Relaxed surfaces of SmNi2As2 (I4/mmm)

Miller indices refer to the conventional cell with roughly a = 4.0 Å, c = 9.7 Å. A slab's termination, or an adsorbate's site, needn't be the most stable one. Unless it was free, the lattice is the bulk crystal's, which may come from another functional.

A (105) slab (24 As, 24 Ni and 12 Sm atoms), relaxed in r2SCAN:
60
Lattice="8.1035 0 0 -2.0259 11.2767 0 0 0 26.1436" pbc="T T F"
Sm 0 0.287 8.051
As 2.041 2.335 8.149
As 6.06 2.333 8.148
Ni 2.032 4.598 8.703
Ni 6.071 4.595 8.695
Ni 4.05 3.138 8.987
As -0.003 5.52 8.955
As 4.054 5.546 8.957
Ni -0.001 3.116 9.051
As 0.01 9.925 9.509
As 4.045 9.922 9.519
Sm 2.027 7.665 9.668
Sm 6.075 7.676 9.681
Ni 2.015 0.892 10.079
Ni 6.089 0.892 10.076
Ni 2.027 10.501 10.723
Ni 6.078 10.537 10.809
As 4.052 1.643 10.87
As 0 1.644 10.96
Sm 6.074 3.972 11.348
Sm 2.028 3.978 11.357
As 0.006 6.503 11.549
As 4.04 6.476 11.571
Ni 0.021 8.935 11.641
Ni 4.028 8.913 11.647
Ni 6.078 6.792 12.657
Ni 2.019 6.89 12.665
As 6.077 9.172 12.729
As 2.024 9.287 12.776
Sm 2.025 0.362 13.074
Sm 6.078 0.354 13.07
As 4.053 2.706 13.368
As 0 2.821 13.415
Ni 4.059 5.103 13.478
Ni 0 5.201 13.487
Ni 2.049 3.08 14.496
Ni 6.057 3.058 14.502
As 2.037 5.517 14.572
As 6.071 5.49 14.594
Sm 0.003 8.021 14.795
Sm 4.049 8.015 14.787
As 6.077 10.349 15.184
Ni 0 1.456 15.335
As 2.026 10.35 15.273
Ni 4.05 1.492 15.421
Ni -0.011 11.1 16.068
Ni 4.063 11.101 16.065
Sm 0.002 4.317 16.462
Sm 4.051 4.328 16.476
As 2.032 2.071 16.625
As 6.068 2.068 16.635
Ni 6.079 8.877 17.093
As 2.024 6.447 17.186
As 6.081 6.472 17.189
Ni 2.027 8.855 17.157
Ni 0.007 7.398 17.448
Ni 4.046 7.395 17.441
As 0.018 9.66 17.995
As 4.036 9.658 17.995
Sm 0 0.429 18.093
